Relaxed structures: P21/m TiS3(001) on Pm-3m BaSnO3(110)

3 cells of TiS3(001) on 2 of BaSnO3(110), with [1-10] along [1-10]; the film is strained by −1.1% and −4.5% in the plane and +1.5% along its normal. The learned potential PET-MAD placed the film on the substrate, for up to three pairs of terminations. DFT then relaxed up to 6 Å on each side of the interface, with the rest of the substrate held and the rest of the film rigid, and the same atoms of each slab alone.

The interface (14 Ba, 42 O, 54 S, 14 Sn and 18 Ti atoms), relaxed in r2SCAN+rVV10:
142
Lattice="0 5.8312 0 -8.2465 0 0 0 0 60.48" pbc="T T F"
O -6.184 4.471 7.441
O -2.061 4.471 7.441
Ba -8.245 5.684 8.449
Ba -4.122 5.684 8.449
O -8.245 2.621 8.593
O -4.122 2.621 8.593
Sn -6.183 2.974 8.69
Sn -2.06 2.974 8.69
O -6.185 1.304 9.888
O -2.061 1.304 9.888
O -6.188 4.23 10.261
O -2.065 4.23 10.261
O -4.124 0.017 11.52
O -0.001 0.017 11.52
Sn -6.185 5.826 11.524
Sn -2.062 5.826 11.524
Ba -4.126 2.889 11.571
Ba -0.003 2.889 11.571
O -6.185 1.458 12.993
O -2.062 1.458 12.993
O -6.185 4.373 12.993
O -2.062 4.373 12.993
Ba -4.123 0 14.451
Ba 0 0 14.451
Sn -6.185 2.916 14.451
O -4.123 2.916 14.451
Sn -2.062 2.916 14.451
O 0 2.916 14.451
O -6.185 1.458 15.909
O -2.062 1.458 15.909
O -6.185 4.373 15.909
O -2.062 4.373 15.909
Sn -6.185 0 17.366
O -4.123 0 17.366
Sn -2.062 0 17.366
O 0 0 17.366
Ba -4.123 2.916 17.366
Ba 0 2.916 17.366
O -6.185 1.458 18.824
O -2.062 1.458 18.824
O -6.185 4.373 18.824
O -2.062 4.373 18.824
Ba -4.123 0 20.282
Ba 0 0 20.282
Sn -6.185 2.916 20.282
O -4.123 2.916 20.282
Sn -2.062 2.916 20.282
O 0 2.916 20.282
O -6.185 1.458 21.74
O -2.062 1.458 21.74
O -6.185 4.373 21.74
O -2.062 4.373 21.74
O -8.245 0.02 23.2
Sn -6.187 0.001 23.21
O -4.123 0.026 23.209
Sn -2.058 0.001 23.209
Ba -8.244 2.895 23.174
Ba -4.124 2.896 23.169
O -2.062 4.241 24.462
O -6.182 4.253 24.479
O -6.192 1.342 24.822
O -2.051 1.333 24.822
Sn -2.06 2.985 26.038
O -8.245 2.677 26.136
O -4.119 2.666 26.113
Sn -6.183 2.986 26.051
Ba -4.127 5.74 26.245
Ba -8.245 5.738 26.299
O -2.07 4.504 27.244
O -6.178 4.488 27.277
S -6.093 1.672 29.428
S -1.705 1.966 29.453
S -0.577 3.641 29.635
S -4.466 3.885 29.648
S -3.351 5.581 29.623
S -7.243 0 29.654
Ti -8.024 1.833 31.072
Ti -2.525 3.764 31.095
Ti -5.275 5.709 31.099
S -3.902 1.823 32.027
S -6.647 3.764 32.033
S -1.157 5.718 32.031
S -6.649 0.868 32.874
S -1.153 2.783 32.877
S -3.898 4.743 32.888
Ti -2.526 0.853 33.822
Ti -5.275 2.797 33.822
Ti -8.024 4.74 33.822
S -0.548 0.708 35.321
S -4.495 1.02 35.348
S -3.297 2.652 35.321
S -7.244 2.964 35.348
S -6.046 4.595 35.321
S -1.746 4.907 35.348
S -6.687 0.777 38.418
S -2.378 1.084 38.446
S -1.19 2.721 38.418
S -5.127 3.027 38.446
S -3.938 4.664 38.418
S -7.876 4.971 38.446
Ti -0.402 0.94 39.942
Ti -3.151 2.884 39.942
Ti -5.9 4.828 39.942
S -4.528 0.938 40.893
S -7.277 2.881 40.893
S -1.779 4.825 40.893
S -1.776 1.911 41.739
S -4.525 3.855 41.739
S -7.274 5.798 41.739
Ti -5.902 1.911 42.69
Ti -0.404 3.854 42.69
Ti -3.153 5.798 42.69
S -5.121 0.134 44.216
S -3.924 1.766 44.189
S -7.87 2.078 44.216
S -6.672 3.709 44.189
S -2.372 4.021 44.216
S -1.175 5.653 44.189
S -3.005 0.198 47.314
S -1.816 1.835 47.286
S -5.754 2.141 47.314
S -4.565 3.778 47.286
S -0.256 4.085 47.314
S -7.314 5.722 47.286
Ti -1.028 0.054 48.811
Ti -3.777 1.998 48.811
Ti -6.526 3.941 48.811
S -5.152 0.051 49.756
S -7.901 1.995 49.756
S -2.403 3.938 49.756
S -2.402 1.025 50.591
S -5.151 2.969 50.591
S -7.9 4.912 50.591
Ti -6.528 1.024 51.543
Ti -1.03 2.968 51.543
Ti -3.779 4.912 51.543
S -4.559 0.882 53.037
S -7.308 2.826 53.037
S -1.811 4.769 53.037
S -0.24 1.18 53.062
S -2.989 3.124 53.062
S -5.738 5.067 53.062

The strained slab of P21/m TiS3(001) alone (54 S and 18 Ti atoms), relaxed in r2SCAN+rVV10:
72
Lattice="0 5.8312 0 -8.2465 0 0 0 0 38.4" pbc="T T F"
S -7.22 0.042 7.452
S -6.063 1.709 7.47
S -1.722 1.986 7.451
S -0.565 3.653 7.47
S -4.472 3.929 7.452
S -3.314 5.596 7.469
Ti -8.02 1.842 8.969
Ti -2.522 3.786 8.969
Ti -5.271 5.73 8.969
S -3.897 1.842 9.915
S -6.646 3.786 9.915
S -1.148 5.729 9.915
S -6.644 0.87 10.761
S -1.147 2.814 10.761
S -3.896 4.758 10.761
Ti -2.522 0.87 11.705
Ti -5.27 2.814 11.705
Ti -8.019 4.758 11.705
S -0.544 0.725 13.204
S -4.49 1.037 13.231
S -3.292 2.669 13.204
S -7.239 2.981 13.231
S -6.041 4.612 13.204
S -1.741 4.925 13.231
S -6.683 0.794 16.301
S -2.374 1.101 16.329
S -1.185 2.738 16.301
S -5.122 3.045 16.329
S -3.934 4.681 16.301
S -7.871 4.988 16.329
Ti -0.397 0.957 17.825
Ti -3.146 2.901 17.825
Ti -5.895 4.845 17.825
S -4.523 0.955 18.776
S -7.272 2.899 18.776
S -1.774 4.842 18.776
S -1.772 1.928 19.622
S -4.521 3.872 19.622
S -7.269 5.816 19.622
Ti -5.897 1.928 20.573
Ti -0.399 3.872 20.573
Ti -3.148 5.815 20.573
S -5.117 0.151 22.099
S -3.919 1.783 22.072
S -7.865 2.095 22.099
S -6.668 3.726 22.072
S -2.368 4.039 22.099
S -1.17 5.67 22.072
S -3 0.215 25.197
S -1.812 1.852 25.169
S -5.749 2.159 25.197
S -4.56 3.795 25.169
S -0.251 4.102 25.197
S -7.309 5.739 25.169
Ti -1.024 0.071 26.694
Ti -3.773 2.015 26.694
Ti -6.521 3.959 26.694
S -5.147 0.068 27.639
S -7.896 2.012 27.639
S -2.398 3.956 27.639
S -2.398 1.042 28.474
S -5.146 2.986 28.474
S -7.895 4.929 28.474
Ti -6.523 1.042 29.427
Ti -1.025 2.985 29.427
Ti -3.774 4.929 29.427
S -4.555 0.899 30.92
S -0.236 1.197 30.945
S -7.304 2.843 30.92
S -2.985 3.141 30.945
S -1.806 4.787 30.92
S -5.734 5.085 30.945
